Relaxed crystal structures

NaLi3Te2 (Pmn21), relaxed in r2SCAN:
{"group": "Pmn2_1", "cell": {"a": 4.479, "b": 7.434, "c": 8.319}, "sites": [["Na", "2a", 0, 0.7689, 0.68], ["Li", "2a", 0, 0.8941, 0.0617], ["Te", "2a", 0, 0.006, 0.3783], ["Li", "2a", 0, 0.2729, 0.8268], ["Li", "2a", 0, 0.3874, 0.4223], ["Te", "2a", 0, 0.5203, 0.0971]]}

LiCaN (F-43m), relaxed in r2SCANh:
{"group": "F-43m", "cell": {"a": 5.505}, "sites": [["N", "4a", 0, 0, 0], ["Ca", "4c", 0.25, 0.25, 0.25], ["Li", "4d", 0.75, 0.75, 0.75]]}

Li3CuTe2 (I-42d), relaxed in r2SCAN:
{"group": "I-42d", "cell": {"a": 6.363, "c": 12.709}, "sites": [["Cu", "4a", 0, 0, 0], ["Li", "4b", 0, 0, 0.5], ["Li", "8c", 0, 0, 0.2495], ["Te", "8d", 0.2383, 0.25, 0.125]]}

Li5CuTe3 (Imm2), relaxed in r2SCAN:
{"group": "Imm2", "cell": {"a": 4.525, "b": 13.61, "c": 6.411}, "sites": [["Te", "2a", 0, 0, 0.99], ["Te", "4d", 0, 0.3373, 0.0064], ["Cu", "2b", 0, 0.5, 0.2527], ["Li", "2b", 0, 0.5, 0.7489], ["Li", "4d", 0, 0.1665, 0.2509], ["Li", "4d", 0, 0.164, 0.7505]]}

Li3CaAsTe (Pmc21), relaxed in r2SCAN:
{"group": "Pmc2_1", "cell": {"a": 4.27, "b": 8.156, "c": 7.295}, "sites": [["Ca", "2a", 0, 0.4384, 0.015], ["Li", "2a", 0, 0.8088, 0.1469], ["Te", "2a", 0, 0.1305, 0.2635], ["Li", "2b", 0.5, 0.087, 0.9331], ["Li", "2b", 0.5, 0.6872, 0.8747], ["As", "2b", 0.5, 0.371, 0.735]]}
